Relaxed structures from a DFT study of Cu on Si's site in SiGe (F-43m)

They can include metastable forms and reference structures, such as a clean host or a free molecule. Learned potentials proposed many of the starting structures, and made any amorphous part.

A periodic cell (CuGe128Si127, net moment 1 μB), relaxed in DD-r2SCAN (7.7% exact exchange):
256
Lattice="-11.077 11.077 11.077 11.077 -11.077 11.077 11.077 11.077 -11.077" pbc="T T T"
Si 9.692 9.692 -9.693
Ge 8.308 8.307 -8.307
Ge 13.845 8.307 -8.309
Si 6.923 9.693 -6.923
Ge 8.308 5.537 -5.54
Ge 13.846 5.539 -5.538
Ge 5.538 8.308 -5.538
Ge 11.076 8.307 -5.539
Ge 8.309 11.076 -5.54
Ge 5.537 13.847 -5.538
Si 4.153 4.154 -4.154
Si 6.923 6.923 -4.154
Si 12.459 6.924 -4.153
Si 4.152 9.694 -4.152
Si 9.692 9.693 -4.154
Si 6.924 12.463 -4.156
Si 4.152 15.229 -4.152
Ge 2.768 2.769 -2.769
Ge 8.308 2.77 -2.77
Ge 13.845 2.768 -2.77
Ge 5.538 5.539 -2.769
Ge 11.076 5.538 -2.77
Ge 2.769 8.308 -2.77
Ge 8.307 8.308 -2.769
Ge 5.54 11.077 -2.771
Ge 2.768 13.845 -2.763
Ge 5.537 16.614 -2.768
Si 4.152 1.386 -1.383
Si 9.692 1.384 -1.385
Si 15.23 1.385 -1.385
Si 1.384 4.155 -1.384
Si 6.923 4.154 -1.384
Si 12.461 4.154 -1.385
Si 4.152 6.925 -1.383
Si 9.692 6.923 -1.384
Si 1.39 9.702 -1.376
Si 6.921 9.694 -1.384
Si 4.146 12.455 -1.377
Si 1.377 15.223 -1.377
Si 6.921 15.229 -1.383
Si 4.152 17.998 -1.383
Ge 2.768 -0.001 0.001
Ge 8.307 0 0
Ge 13.846 0 -0.001
Ge 19.384 0 0
Ge 0 2.77 0
Ge 5.538 2.769 0.001
Ge 11.077 2.769 -0.001
Ge 16.615 2.769 0
Ge 2.768 5.54 0.001
Ge 8.308 5.538 0
Ge 13.845 5.539 0
Ge 0.001 8.314 0.001
Ge 5.539 8.308 0
Ge 11.076 8.308 0
Ge 2.75 11.099 0.019
Ge 8.306 11.078 0.001
Ge 0.021 13.827 0.019
Ge 5.532 13.845 0.001
Ge 2.768 16.609 0.001
Ge 0.001 19.384 0.001
Si 4.153 -1.385 1.385
Si 9.693 -1.384 1.384
Si 15.23 -1.384 1.386
Si 1.384 1.385 1.385
Si 6.923 1.385 1.385
Si 12.461 1.385 1.385
Si 18 1.385 1.385
Si -1.385 4.154 1.385
Si 4.153 4.155 1.385
Si 9.692 4.153 1.386
Si 15.229 4.153 1.384
Si 1.384 6.927 1.385
Si 6.924 6.922 1.387
Si 12.461 6.923 1.385
Si -1.38 9.697 1.39
Si 4.144 9.702 1.378
Si 9.691 9.693 1.384
Cu 1.38 12.457 1.389
Si 6.919 12.462 1.385
Si -1.375 15.222 1.378
Si 4.146 15.223 1.392
Si 1.384 17.997 1.385
Ge 2.75 13.827 2.748
Ge 8.309 -2.768 2.77
Ge 13.846 -2.769 2.769
Ge 0 -0.001 2.769
Ge 5.538 0 2.769
Ge 11.077 0 2.77
Ge 16.615 0 2.769
Ge -2.77 2.769 2.769
Ge 2.769 2.77 2.769
Ge 8.307 2.769 2.769
Ge 13.845 2.769 2.77
Ge 0 5.539 2.768
Ge 5.537 5.539 2.77
Ge 11.077 5.539 2.769
Ge 16.613 5.537 2.77
Ge 2.768 8.314 2.768
Ge 8.307 8.309 2.77
Ge 0.004 11.082 2.765
Ge 5.532 11.078 2.769
Ge -2.764 13.846 2.768
Ge 8.306 13.845 2.768
Ge 0 16.61 2.769
Si 1.379 9.697 4.149
Si -1.38 12.457 4.149
Si 4.145 12.468 4.144
Si 1.391 15.222 4.144
Si 9.692 -4.154 4.154
Si 15.23 -4.154 4.154
Si 1.385 -1.385 4.154
Si 6.923 -1.385 4.154
Si 12.462 -1.385 4.155
Si -1.384 1.386 4.153
Si 4.153 1.384 4.153
Si 9.692 1.385 4.155
Si 15.23 1.384 4.155
Si -4.155 4.154 4.154
Si 1.384 4.154 4.154
Si 6.923 4.154 4.154
Si 12.461 4.154 4.155
Si -1.384 6.924 4.153
Si 4.152 6.925 4.153
Si 9.692 6.923 4.154
Si -4.154 9.693 4.153
Si 6.921 9.694 4.153
Si -4.152 15.23 4.153
Si 6.921 15.23 4.153
Si -1.384 17.998 4.153
Si 4.153 17.999 4.153
Ge 8.307 -5.538 5.539
Ge 13.846 -5.539 5.538
Ge 5.538 -2.769 5.539
Ge 11.076 -2.769 5.539
Ge 2.768 0 5.539
Ge 8.308 0 5.539
Ge 13.845 0.001 5.54
Ge 0 2.769 5.539
Ge 5.537 2.77 5.538
Ge 11.078 2.768 5.54
Ge -2.77 5.538 5.539
Ge 2.769 5.539 5.538
Ge 8.307 5.539 5.539
Ge 13.846 5.538 5.54
Ge -5.54 8.307 5.539
Ge -0.001 8.304 5.542
Ge 5.537 8.309 5.537
Ge 11.076 8.309 5.537
Ge -2.773 11.076 5.542
Ge 2.768 11.079 5.533
Ge 8.307 11.077 5.538
Ge -5.539 13.847 5.538
Ge 0.001 13.846 5.533
Ge 5.539 13.846 5.539
Si 9.692 -6.923 6.923
Si 6.923 -4.154 6.923
Si 12.459 -4.155 6.922
Si 4.153 -1.385 6.923
Si 9.693 -1.383 6.925
Si 1.384 1.385 6.923
Si 6.922 1.383 6.922
Si 12.461 1.385 6.927
Si -1.385 4.154 6.924
Si 4.154 4.153 6.923
Si 9.693 4.153 6.925
Si -4.155 6.923 6.923
Si 1.386 6.92 6.926
Si 6.923 6.923 6.923
Si 12.463 6.925 6.922
Si -6.924 9.693 6.924
Si -1.384 9.693 6.922
Si 4.152 9.694 6.921
Si 9.692 9.692 6.923
Si -4.157 12.464 6.926
Si 1.384 12.462 6.92
Si 6.924 12.46 6.924
Si -1.384 15.23 6.921
Si 4.152 15.23 6.921
Ge 8.308 -8.307 8.309
Ge 5.538 -5.538 8.308
Ge 11.076 -5.538 8.309
Ge 2.769 -2.768 8.309
Ge 8.308 -2.768 8.309
Ge -0.001 0 8.308
Ge 5.539 0 8.308
Ge 11.077 0.001 8.313
Ge -2.771 2.77 8.309
Ge 2.769 2.769 8.308
Ge 8.307 2.769 8.307
Ge -0.001 5.537 8.31
Ge 5.538 5.538 8.308
Ge 11.077 5.54 8.306
Ge -8.308 8.307 8.309
Ge -2.77 8.307 8.309
Ge 2.769 8.308 8.307
Ge 8.307 8.308 8.308
Ge -5.541 11.076 8.31
Ge 0.001 11.078 8.307
Ge 5.537 11.077 8.307
Si 9.692 -9.693 9.693
Si 6.923 -6.924 9.692
Si 4.153 -4.154 9.692
Si 9.693 -4.152 9.694
Si 1.383 -1.384 9.693
Si 6.925 -1.383 9.694
Si -1.386 1.384 9.693
Si 4.154 1.385 9.693
Si 9.702 1.391 9.701
Si 1.385 4.153 9.694
Si 6.925 4.153 9.694
Si -1.385 6.923 9.693
Si 4.154 6.923 9.693
Si 9.693 6.921 9.693
Si -9.693 9.692 9.693
Si -4.155 9.693 9.693
Si 1.384 9.692 9.692
Si 6.923 9.692 9.693
Ge 8.308 -5.538 11.077
Ge 5.538 -2.769 11.077
Ge 2.77 0 11.077
Ge 8.313 0.001 11.078
Ge -0.001 2.769 11.078
Ge 5.539 2.768 11.078
Ge -2.771 5.538 11.077
Ge 2.769 5.538 11.078
Ge 8.307 5.539 11.077
Ge -5.54 8.307 11.077
Ge 0 8.308 11.077
Ge 5.537 8.309 11.077
Si 6.92 -4.157 12.46
Si 4.154 -1.385 12.462
Si 1.384 1.385 12.462
Si 6.926 1.385 12.462
Si -1.386 4.154 12.462
Si 4.154 4.154 12.462
Si -4.152 6.925 12.46
Si 1.384 6.923 12.462
Si 6.922 6.924 12.464
Ge 2.769 -2.769 13.846
Ge 8.304 -2.773 13.847
Ge -0.002 0 13.846
Ge 5.539 0.001 13.845
Ge 2.77 2.769 13.846
Ge -5.537 5.54 13.846
Ge 0 5.539 13.846
Ge 5.539 5.538 13.847
Si 4.153 -4.154 15.231
Si 1.385 -1.384 15.23
Si -1.386 1.385 15.231
Si 4.154 1.384 15.231
Si 1.383 4.153 15.23
Ge 2.769 0 16.616
Ge -0.001 2.769 16.616
Si 1.384 1.385 18
Ge 0 0 19.385

A periodic cell (CuGe128Si127, charge -1), relaxed in DD-r2SCAN (7.7% exact exchange):
256
Lattice="-11.077 11.077 11.077 11.077 -11.077 11.077 11.077 11.077 -11.077" pbc="T T T"
Si 9.72 9.771 -9.667
Ge 8.32 8.376 -8.294
Si 9.692 6.963 -6.923
Si 6.948 9.771 -6.895
Ge 11.063 8.376 -5.552
Ge 8.311 5.564 -5.542
Ge 13.834 5.562 -5.541
Ge 5.549 8.343 -5.544
Ge 8.285 11.238 -5.517
Ge 5.529 13.842 -5.527
Si 4.161 4.161 -4.159
Si 9.691 4.17 -4.161
Si 15.218 4.165 -4.162
Si 6.926 6.95 -4.157
Si 12.445 6.964 -4.17
Si 9.663 9.771 -4.179
Si 4.146 9.696 -4.146
Si 6.861 12.456 -4.093
Ge 8.312 2.776 -2.778
Ge 5.544 5.552 -2.775
Ge 11.074 5.562 -2.781
Ge 8.313 8.343 -2.78
Ge 2.76 13.849 -2.759
Ge 8.296 13.842 -2.759
Ge 5.537 16.607 -2.769
Ge 5.492 11.077 -2.723
Si 6.928 4.162 -1.392
Si 12.453 4.165 -1.397
Si 17.991 4.15 -1.392
Si 4.151 6.922 -1.382
Si 9.689 6.942 -1.392
Si 1.376 9.681 -1.372
Si 6.914 9.696 -1.377
Si 4.121 12.462 -1.352
Si 1.379 15.239 -1.377
Si 6.921 15.228 -1.375
Ge 0.01 2.765 -0.009
Ge 5.547 2.772 -0.009
Ge 11.074 2.774 -0.01
Ge 16.569 2.769 -0.046
Ge 2.769 5.53 0
Ge 8.31 5.548 -0.007
Ge 13.84 5.54 -0.003
Ge -0.003 8.284 0.012
Ge 5.535 8.306 0.006
Ge 11.078 8.31 0.005
Ge 2.745 11.072 0.023
Ge 8.304 11.08 0.005
Ge 5.528 13.849 0.009
Ge -0.005 13.853 0.009
Ge 2.763 16.629 0.006
Ge -0.007 19.42 0.012
Si 1.445 1.379 1.324
Si 17.939 1.39 1.324
Si 15.221 -1.382 1.383
Si 6.927 1.383 1.377
Si 12.456 1.387 1.377
Si 4.162 4.151 1.383
Si 9.692 4.157 1.379
Si 15.223 4.15 1.377
Si 1.368 6.883 1.401
Si 6.924 6.924 1.387
Si 12.459 6.922 1.386
Si -1.386 9.677 1.392
Si 4.141 9.681 1.393
Si 9.692 9.695 1.387
Si 1.369 12.462 1.4
Si 6.915 12.46 1.389
Si -1.384 15.247 1.392
Si 4.146 15.239 1.39
Si 1.381 18.027 1.388
Ge 0.021 0.161 2.747
Ge 19.363 2.608 2.748
Ge 8.308 -2.768 2.77
Ge 13.841 -2.767 2.768
Ge 2.757 -2.734 2.776
Ge 5.543 0.003 2.767
Ge 11.075 0 2.765
Ge 16.605 0.004 2.758
Ge 2.778 2.765 2.758
Ge 8.309 2.769 2.765
Ge 13.841 2.766 2.767
Ge -0.014 5.47 2.783
Ge 5.543 5.536 2.768
Ge 11.075 5.537 2.77
Ge 16.626 5.503 2.776
Ge -2.766 8.282 2.774
Ge 2.757 8.284 2.772
Ge 8.308 8.309 2.771
Ge 13.852 8.299 2.772
Ge -0.008 11.069 2.777
Ge 5.528 11.073 2.772
Ge 8.303 13.846 2.771
Ge -2.763 13.855 2.777
Ge 2.76 13.853 2.774
Ge -0.005 16.641 2.774
Si 1.359 -1.306 4.125
Si 18.025 4.075 4.126
Si 9.692 -4.154 4.154
Si 4.146 -4.135 4.151
Si 15.238 -4.135 4.157
Si 6.925 -1.382 4.154
Si 12.458 -1.382 4.154
Cu -1.384 1.385 4.155
Si 4.158 1.385 4.154
Si 9.692 1.385 4.154
Si 15.226 1.385 4.154
Si 1.359 4.075 4.182
Si 6.925 4.151 4.154
Si 12.458 4.151 4.154
Si -1.385 6.883 4.154
Si 4.146 6.904 4.157
Si 9.692 6.923 4.154
Si 15.238 6.904 4.151
Si -4.148 9.677 4.153
Si 1.377 9.677 4.155
Si 6.917 9.689 4.154
Si -1.385 12.462 4.154
Si 4.144 12.462 4.154
Si -4.148 15.247 4.155
Si 1.377 15.247 4.153
Si 6.917 15.234 4.154
Ge 13.852 -5.529 5.536
Ge 5.542 -2.767 5.54
Ge 11.075 -2.768 5.538
Ge 2.778 0.004 5.55
Ge 8.309 0 5.543
Ge 13.841 0.003 5.541
Ge 5.543 2.766 5.541
Ge 11.075 2.769 5.543
Ge -2.757 5.47 5.526
Ge 2.758 5.504 5.533
Ge 8.308 5.537 5.538
Ge 13.841 5.536 5.54
Ge -5.527 8.284 5.536
Ge -0.005 8.282 5.535
Ge 5.531 8.299 5.536
Ge 11.076 8.309 5.538
Ge -2.763 11.069 5.532
Ge 2.76 11.07 5.534
Ge 8.303 11.077 5.537
Ge -5.53 13.853 5.534
Ge -0.008 13.855 5.531
Ge 5.528 13.851 5.536
Ge 0.022 2.609 5.561
Si 6.924 -4.155 6.922
Si 12.459 -4.153 6.922
Si 4.162 -1.382 6.925
Si 9.692 -1.388 6.929
Si 6.927 1.387 6.931
Si 12.457 1.383 6.931
Si -1.357 4.075 6.898
Si 4.161 4.15 6.932
Si 9.692 4.157 6.929
Si 15.221 4.151 6.925
Si -4.139 6.883 6.907
Si 1.381 6.897 6.92
Si 6.924 6.922 6.922
Si 12.46 6.924 6.922
Si -6.911 9.681 6.916
Si -1.384 9.677 6.916
Si 4.146 9.685 6.918
Si 9.692 9.695 6.921
Si -4.139 12.462 6.908
Si 1.369 12.461 6.908
Si 6.915 12.464 6.919
Si 1.445 1.39 6.985
Ge 5.535 -5.537 8.302
Ge 11.078 -5.541 8.303
Ge 2.769 -2.761 8.308
Ge 8.31 -2.779 8.315
Ge 13.84 -2.771 8.311
Ge 0.01 0.004 8.317
Ge 5.547 -0.003 8.318
Ge 11.074 -0.004 8.318
Ge 8.31 2.774 8.318
Ge -0.007 5.504 8.297
Ge 5.544 5.54 8.311
Ge 11.074 5.548 8.315
Ge -2.767 8.284 8.296
Ge 2.763 8.295 8.302
Ge 8.306 8.31 8.303
Ge -5.516 11.072 8.285
Ge -0.005 11.07 8.299
Ge 5.528 11.074 8.299
Ge -8.299 13.849 8.299
Ge 8.304 13.843 8.303
Ge 2.745 13.851 8.285
Ge 2.815 2.77 8.354
Si 12.463 -6.926 9.684
Si 4.151 -4.153 9.691
Si 9.689 -4.173 9.7
Si 1.386 -1.382 9.701
Si 6.928 -1.392 9.7
Si -1.385 1.385 9.697
Si 4.186 1.384 9.725
Si 9.692 1.385 9.702
Si 1.392 4.15 9.7
Si 6.93 4.165 9.705
Si -6.922 6.922 9.691
Si -1.382 6.904 9.685
Si 4.155 6.924 9.695
Si 9.695 6.942 9.7
Si -9.685 9.696 9.685
Si -4.147 9.681 9.68
Si 1.379 9.685 9.685
Si 6.921 9.695 9.684
Si -6.891 12.462 9.66
Si -1.385 12.462 9.683
Si 4.121 12.461 9.66
Ge -8.262 11.077 11.031
Ge 8.313 -5.574 11.089
Ge 5.544 -2.783 11.083
Ge 2.778 -0.003 11.086
Ge 8.312 -0.007 11.086
Ge 0.002 2.766 11.082
Ge 5.561 2.774 11.1
Ge -2.771 5.536 11.082
Ge 2.772 5.54 11.083
Ge 8.31 5.562 11.089
Ge -5.534 8.306 11.074
Ge -0.003 8.299 11.071
Ge 5.537 8.316 11.077
Ge -2.767 11.073 11.067
Ge 2.76 11.074 11.068
Ge 8.296 11.081 11.068
Si 9.663 -7.002 12.487
Si 6.926 -4.181 12.465
Si 4.161 -1.392 12.467
Si 1.392 1.387 12.466
Si 6.938 1.384 12.477
Si -1.385 4.151 12.464
Si 4.166 4.165 12.47
Si -4.153 6.924 12.463
Si 1.383 6.922 12.464
Si 6.938 6.964 12.478
Si -6.916 9.696 12.454
Si -1.385 9.689 12.456
Ge 0.004 0 13.848
Ge 2.779 2.774 13.849
Ge -5.546 5.548 13.849
Ge -0.001 5.537 13.848
Ge 5.55 5.562 13.849
Ge 5.547 -0.007 13.851
Si 1.39 -1.388 15.231
Si -1.385 1.385 15.231
Si 4.163 1.385 15.231
Si 1.39 4.157 15.231
Ge 2.779 -0.004 16.613
Ge 0.004 2.769 16.614
Ge -2.769 5.537 16.615
Si 1.392 1.383 17.996
Si -1.385 4.151 17.998
Ge 2.772 -2.771 19.379
Ge 0.002 0.003 19.38
Si -1.385 1.385 20.765

A periodic cell (CuGe128Si127, charge -2, net moment 1 μB), relaxed in DD-r2SCAN (7.7% exact exchange):
256
Lattice="-11.077 11.077 11.077 11.077 -11.077 11.077 11.077 11.077 -11.077" pbc="T T T"
Si 6.932 9.684 -6.928
Si 12.463 9.681 -6.927
Ge 8.324 11.075 -5.555
Ge 5.539 8.307 -5.541
Ge 11.077 8.292 -5.546
Ge 5.542 13.848 -5.539
Si 4.153 4.157 -4.152
Si 15.236 4.155 -4.153
Si 6.926 6.92 -4.157
Si 12.467 6.918 -4.153
Si 4.159 9.693 -4.154
Si 9.697 9.685 -4.163
Si 6.945 12.459 -4.176
Ge 2.766 2.775 -2.764
Ge 8.303 2.771 -2.768
Ge 5.535 5.546 -2.766
Ge 11.076 5.537 -2.77
Ge 8.309 8.307 -2.77
Ge 13.844 8.308 -2.768
Ge 5.566 11.084 -2.797
Ge 11.076 11.075 -2.774
Ge 2.772 13.842 -2.757
Ge 5.535 16.609 -2.767
Ge 2.768 19.369 -2.761
Si 4.142 1.385 -1.373
Si 15.234 1.388 -1.385
Si 1.386 4.166 -1.38
Si 6.921 4.157 -1.384
Si 12.462 4.152 -1.386
Si 4.154 6.941 -1.385
Si 9.694 6.922 -1.386
Si 1.426 9.744 -1.362
Si 6.923 9.693 -1.39
Si 4.178 12.435 -1.409
Si 9.691 12.46 -1.388
Si 6.919 15.223 -1.378
Si 4.137 17.969 -1.369
Si 1.382 20.758 -1.38
Ge 2.763 -0.006 0.006
Ge 8.302 -0.002 0
Ge 13.846 0.002 -0.001
Ge 19.389 -0.004 0.003
Ge 0.005 2.776 0.006
Ge 5.533 2.775 0.003
Ge 11.076 2.768 -0.001
Ge 16.62 2.772 0
Ge 8.308 5.54 0.002
Ge 13.845 5.538 0
Ge 2.766 5.559 0.003
Ge 5.534 8.324 0.011
Ge 11.076 8.309 0.001
Ge 0.009 8.364 0.01
Ge 8.303 11.08 0
Ge 2.755 11.192 0.014
Ge 0.013 13.731 0.014
Ge 5.525 13.842 -0.003
Ge 2.759 16.56 0.01
Ge 0.002 19.365 0.003
Si 4.131 9.745 1.343
Si 9.692 -1.383 1.386
Si 15.23 -1.383 1.384
Si 1.384 1.385 1.385
Si 6.918 1.385 1.385
Si 12.461 1.385 1.385
Si 18.004 1.385 1.385
Si -1.381 4.166 1.387
Si 4.149 4.166 1.383
Si 9.692 4.153 1.384
Si 15.23 4.153 1.386
Si 6.923 6.929 1.379
Si 12.461 6.924 1.385
Si 1.384 6.956 1.385
Si -1.363 9.744 1.426
Si 9.69 9.695 1.384
Cu 1.384 12.462 1.385
Si 6.914 12.462 1.385
Si 4.131 15.18 1.426
Si 1.384 17.968 1.385
Si -1.381 20.758 1.383
Ge 8.308 -2.769 2.767
Ge 13.845 -2.768 2.77
Ge 0.005 -0.006 2.764
Ge 5.533 -0.005 2.767
Ge 11.076 0.002 2.771
Ge 16.62 -0.002 2.769
Ge -2.765 2.775 2.767
Ge 2.763 2.776 2.764
Ge 8.302 2.772 2.769
Ge 13.846 2.768 2.771
Ge 11.077 5.538 2.77
Ge 0.002 5.559 2.766
Ge 5.53 5.555 2.768
Ge 8.306 8.311 2.77
Ge 2.759 8.364 2.76
Ge 5.525 11.082 2.773
Ge 0.013 11.192 2.756
Ge 2.755 13.732 2.756
Ge -2.757 13.842 2.773
Ge 8.303 13.844 2.77
Ge 0.009 16.56 2.76
Ge 5.534 16.6 2.759
Ge -2.762 19.369 2.768
Ge 2.766 19.365 2.766
Si -1.374 1.385 4.143
Si 4.142 1.385 4.143
Si 1.382 4.166 4.15
Si 6.913 4.163 4.149
Si 4.137 6.955 4.138
Si 1.343 9.745 4.132
Si 6.919 9.701 4.148
Si 1.426 15.18 4.132
Si -1.369 17.969 4.138
Si 9.694 -4.152 4.156
Si 6.921 -1.387 4.153
Si 12.462 -1.382 4.156
Si 9.688 1.388 4.155
Si 15.234 1.383 4.155
Si -4.153 4.157 4.153
Si 12.46 4.152 4.156
Si -1.385 6.941 4.154
Si 9.69 6.925 4.152
Si 15.228 6.922 4.156
Si -4.155 9.693 4.16
Si -1.41 12.435 4.179
Si 4.178 12.49 4.179
Si 4.154 17.983 4.154
Ge 8.31 -5.537 5.54
Ge 13.844 -5.538 5.538
Ge 5.535 -2.776 5.535
Ge 11.076 -2.767 5.54
Ge 2.766 -0.004 5.534
Ge 8.303 -0.001 5.538
Ge 13.846 0.003 5.543
Ge 0.002 2.775 5.534
Ge 5.521 2.772 5.522
Ge 11.076 2.767 5.543
Ge -2.767 5.546 5.535
Ge 8.306 5.54 5.536
Ge 13.846 5.537 5.54
Ge 2.768 5.555 5.531
Ge -5.541 8.307 5.54
Ge 0.01 8.324 5.535
Ge 5.535 8.315 5.536
Ge 11.078 8.308 5.538
Ge 2.772 11.082 5.526
Ge 8.308 11.076 5.543
Ge -5.54 13.848 5.543
Ge -0.004 13.842 5.526
Ge -2.767 16.609 5.536
Ge 2.758 16.6 5.535
Ge -2.798 11.084 5.567
Ge 5.566 13.84 5.567
Si 9.697 -6.914 6.933
Si 6.926 -4.15 6.927
Si 12.467 -4.148 6.923
Si 4.153 -1.387 6.922
Si 9.698 -1.376 6.927
Si 1.384 1.385 6.918
Si 6.901 1.388 6.901
Si 12.461 1.385 6.932
Si 15.224 4.146 6.927
Si -1.385 4.157 6.922
Si 4.148 4.163 6.914
Si 9.686 4.154 6.923
Si -4.158 6.92 6.927
Si 1.378 6.929 6.924
Si 6.919 6.927 6.92
Si 12.455 6.918 6.923
Si -6.929 9.684 6.933
Si -1.391 9.693 6.924
Si 4.147 9.701 6.92
Si 9.692 9.69 6.925
Si -4.176 12.458 6.945
Si 1.384 12.462 6.915
Si 6.945 12.466 6.945
Si -1.379 15.223 6.92
Ge 8.324 -8.305 8.325
Ge 5.539 -5.537 8.31
Ge 11.078 -5.522 8.316
Ge 8.31 -2.762 8.31
Ge 13.835 -2.753 8.312
Ge 5.537 -0.001 8.304
Ge 11.073 0.005 8.32
Ge -2.769 2.771 8.304
Ge 2.769 2.772 8.303
Ge 8.279 2.763 8.28
Ge 0.001 5.54 8.309
Ge 5.536 5.54 8.307
Ge 11.087 5.523 8.312
Ge -2.771 8.307 8.31
Ge 2.769 8.311 8.307
Ge 8.31 8.301 8.311
Ge -5.556 11.075 8.325
Ge -0.001 11.08 8.304
Ge 5.542 11.076 8.309
Ge 11.079 11.073 8.313
Ge 2.769 13.844 8.304
Si 9.703 -9.692 9.704
Si 6.932 -6.914 9.698
Si 4.155 -4.152 9.695
Si 9.708 -4.122 9.708
Si 1.385 -1.383 9.693
Si 6.926 -1.376 9.699
Si 4.154 1.388 9.689
Si 9.667 1.412 9.668
Si 12.42 4.102 9.715
Si 1.383 4.153 9.693
Si 6.922 4.154 9.687
Si -1.387 6.922 9.695
Si 4.151 6.925 9.691
Si 9.692 6.906 9.692
Si -4.164 9.684 9.698
Si 1.383 9.695 9.691
Si 6.924 9.69 9.693
Si -1.389 12.46 9.692
Ge 8.315 -5.522 11.078
Ge 5.539 -2.766 11.076
Ge 2.77 0.002 11.076
Ge 8.32 0.005 11.074
Ge -0.002 2.768 11.076
Ge 5.542 2.767 11.077
Ge -2.771 5.537 11.076
Ge 2.769 5.538 11.078
Ge 8.311 5.523 11.088
Ge -5.547 8.292 11.078
Ge 0 8.309 11.077
Ge 5.537 8.308 11.079
Si 9.714 4.102 12.42
Si 6.922 -4.148 12.468
Si 4.155 -1.382 12.463
Si 1.384 1.385 12.462
Si 6.931 1.385 12.462
Si -1.387 4.152 12.463
Si 4.155 4.152 12.461
Si -4.154 6.918 12.468
Si 1.384 6.924 12.462
Si 6.922 6.918 12.456
Si -6.928 9.681 12.464
Ge 5.537 -5.538 13.844
Ge 2.769 -2.768 13.846
Ge 8.311 -2.753 13.836
Ge -0.002 0.002 13.847
Ge 5.542 0.003 13.847
Ge 2.77 2.768 13.847
Ge -0.001 5.538 13.846
Ge 5.539 5.537 13.847
Si 1.383 -1.383 15.231
Si -1.386 1.388 15.235
Si 4.154 1.383 15.235
Si 6.926 4.146 15.225
Si -4.154 4.155 15.237
Si 1.385 4.153 15.231
Si 4.155 6.922 15.229
Ge 2.769 -0.002 16.621
Ge -0.001 2.772 16.621
Si 1.384 1.385 18.005
